Relaxed structures: Fm-3m Rb2PbCl6(110) on F-43m InP(110)

1 cell of Rb2PbCl6(110) on 3 of InP(110), with [1-10] along [1-1-2]; the film is strained by +0.5% and +0.5% in the plane and −0.1% along its normal. The learned potential PET-MAD placed the film on the substrate, for up to three pairs of terminations. DFT then relaxed up to 6 Å on each side of the interface, with the rest of the substrate held and the rest of the film rigid, and the same atoms of each slab alone.

The interface (42 Cl, 33 In, 33 P, 7 Pb and 14 Rb atoms), relaxed in r2SCAN+rVV10:
129
Lattice="4.162 5.886 0 -8.3241 5.886 0 0 0 61.44" pbc="T T F"
P -2.083 4.235 6.794
P 2.079 4.235 6.794
P -2.083 10.121 6.794
In -4.165 5.468 7.455
In -0.003 5.468 7.455
In -4.165 11.354 7.455
In -2.078 2.93 9.014
In -6.24 8.816 9.014
In -2.078 8.816 9.014
P 0.002 1.466 9.114
P -4.16 7.352 9.114
P 0.002 7.352 9.114
P -2.08 4.383 11.148
P 2.082 4.383 11.148
P -2.08 10.269 11.148
In -4.16 5.865 11.208
In 0.002 5.865 11.208
In -4.16 11.752 11.208
P 0 1.472 13.254
In -2.081 2.943 13.254
In 2.081 2.943 13.254
P -4.162 7.357 13.254
P 0 7.357 13.254
In -2.081 8.829 13.254
In 0 0 15.335
P -6.243 4.414 15.335
P -2.081 4.415 15.335
P 2.081 4.415 15.335
In -4.162 5.886 15.335
In 0 5.886 15.335
P 0 1.472 17.416
In -2.081 2.943 17.416
In 2.081 2.943 17.416
P -4.162 7.357 17.416
P 0 7.357 17.416
In -2.081 8.829 17.416
In 0 0 19.497
P -6.243 4.414 19.497
P -2.081 4.415 19.497
P 2.081 4.415 19.497
In -4.162 5.886 19.497
In 0 5.886 19.497
P 0 1.472 21.578
In -2.081 2.943 21.578
In 2.081 2.943 21.578
P -4.162 7.357 21.578
P 0 7.357 21.578
In -2.081 8.829 21.578
In -4.189 5.884 23.641
In 0.019 5.871 23.641
P -2.099 10.3 23.65
P -2.085 4.428 23.65
P 2.074 4.384 23.691
In 4.143 5.896 23.695
In -2.061 2.894 25.681
P -4.202 7.421 25.661
P 0.001 7.373 25.694
In -2.082 8.834 25.743
P -0.008 1.419 25.848
In 2.016 3.004 25.867
P -2.072 4.575 27.623
In -4.339 5.832 27.597
In 0.164 5.867 27.719
In -4.238 11.423 27.742
P -2.084 10.135 27.883
P 1.992 4.203 28.103
Cl -1.924 3.445 29.379
Cl -4.257 7.192 29.664
Cl -0.327 7.125 29.796
Cl -8.171 6.047 30.38
Pb -2.127 9.937 30.933
Rb 1.79 2.798 31.504
Rb -2.38 5.767 31.851
Cl -3.538 8.762 32.87
Cl -5.42 5.569 32.975
Cl -1.366 2.779 33.121
Cl 0.78 5.706 33.148
Cl 1.798 2.705 34.908
Pb -0.247 4.204 34.964
Rb -4.321 11.49 34.952
Cl -2.315 5.701 35.072
Rb -0.274 8.674 35.097
Cl -1.272 2.729 36.746
Cl -5.441 5.659 36.744
Cl 0.8 5.663 36.746
Cl -3.356 8.615 36.745
Rb 1.847 2.724 38.537
Rb -2.321 5.671 38.537
Cl 3.938 5.668 38.536
Cl -0.249 8.616 38.537
Pb -2.32 10.082 38.535
Cl -1.275 2.729 40.325
Cl -5.443 5.663 40.326
Cl 0.802 5.659 40.324
Cl -3.353 8.615 40.326
Cl 1.832 2.73 42.117
Pb -0.239 4.196 42.116
Cl -2.305 5.668 42.116
Rb 3.922 5.671 42.117
Rb -0.234 8.61 42.117
Cl -1.272 2.729 43.907
Cl -5.441 5.659 43.904
Cl 0.8 5.663 43.906
Cl -3.356 8.615 43.905
Rb 1.847 2.724 45.697
Rb -2.321 5.671 45.698
Cl 3.938 5.668 45.696
Cl -0.249 8.616 45.697
Pb -2.32 10.082 45.696
Cl -1.275 2.729 47.485
Cl -5.443 5.663 47.487
Cl 0.802 5.659 47.484
Cl -3.353 8.615 47.487
Cl 1.835 2.728 49.245
Cl -2.308 5.667 49.248
Pb -0.237 4.196 49.273
Rb 3.941 5.657 49.268
Rb -0.254 8.623 49.271
Cl -5.465 5.62 51.034
Cl -3.329 8.65 51.035
Cl -1.256 2.753 51.109
Cl 0.786 5.637 51.107
Rb -2.497 5.796 52.644
Rb -6.301 8.482 52.634
Cl 3.933 5.664 52.809
Cl -0.245 8.614 52.817
Pb -2.318 10.081 52.921
Cl -5.397 5.738 54.569
Cl -3.405 8.544 54.574

The strained slab of Fm-3m Rb2PbCl6(110) alone (42 Cl, 7 Pb and 14 Rb atoms), relaxed in r2SCAN+rVV10:
63
Lattice="4.162 5.886 0 -8.3241 5.886 0 0 0 38.4" pbc="T T F"
Cl -5.42 5.729 6.748
Cl -3.444 8.528 6.746
Pb -2.35 10.07 8.393
Cl 3.902 5.652 8.523
Cl -0.279 8.603 8.52
Rb -2.534 5.787 8.677
Rb -6.329 8.469 8.682
Cl -1.293 2.738 10.225
Cl 0.756 5.629 10.224
Cl -5.499 5.613 10.292
Cl -3.363 8.64 10.291
Pb -0.269 4.185 12.043
Rb 3.913 5.646 12.037
Rb -0.287 8.614 12.039
Cl 1.801 2.719 12.076
Cl -2.338 5.65 12.074
Cl -1.305 2.718 13.83
Cl -5.473 5.648 13.828
Cl 0.767 5.652 13.83
Cl -3.389 8.604 13.829
Rb 1.815 2.713 15.621
Rb -2.354 5.66 15.621
Cl 3.905 5.657 15.62
Cl -0.282 8.605 15.621
Pb -2.353 10.071 15.619
Cl -1.308 2.719 17.409
Cl 0.77 5.648 17.408
Cl -5.476 5.652 17.41
Cl -3.386 8.604 17.41
Cl 1.799 2.719 19.201
Pb -0.272 4.185 19.2
Cl -2.337 5.657 19.2
Rb 3.889 5.66 19.201
Rb -0.266 8.599 19.201
Cl -1.305 2.718 20.991
Cl -5.473 5.648 20.988
Cl 0.767 5.652 20.99
Cl -3.389 8.604 20.989
Rb 1.815 2.713 22.781
Rb -2.354 5.66 22.782
Cl 3.905 5.657 22.78
Cl -0.282 8.605 22.781
Pb -2.353 10.071 22.78
Cl -1.308 2.719 24.569
Cl 0.77 5.648 24.568
Cl -5.476 5.652 24.571
Cl -3.386 8.604 24.571
Cl 1.802 2.717 26.329
Cl -2.341 5.656 26.332
Pb -0.269 4.185 26.357
Rb 3.909 5.646 26.352
Rb -0.287 8.612 26.355
Cl -5.497 5.609 28.118
Cl -3.362 8.639 28.119
Cl -1.288 2.742 28.193
Cl 0.753 5.626 28.191
Rb -2.53 5.785 29.728
Rb -6.334 8.471 29.718
Cl 3.9 5.653 29.893
Cl -0.278 8.603 29.901
Pb -2.351 10.07 30.005
Cl -5.43 5.727 31.653
Cl -3.437 8.533 31.658
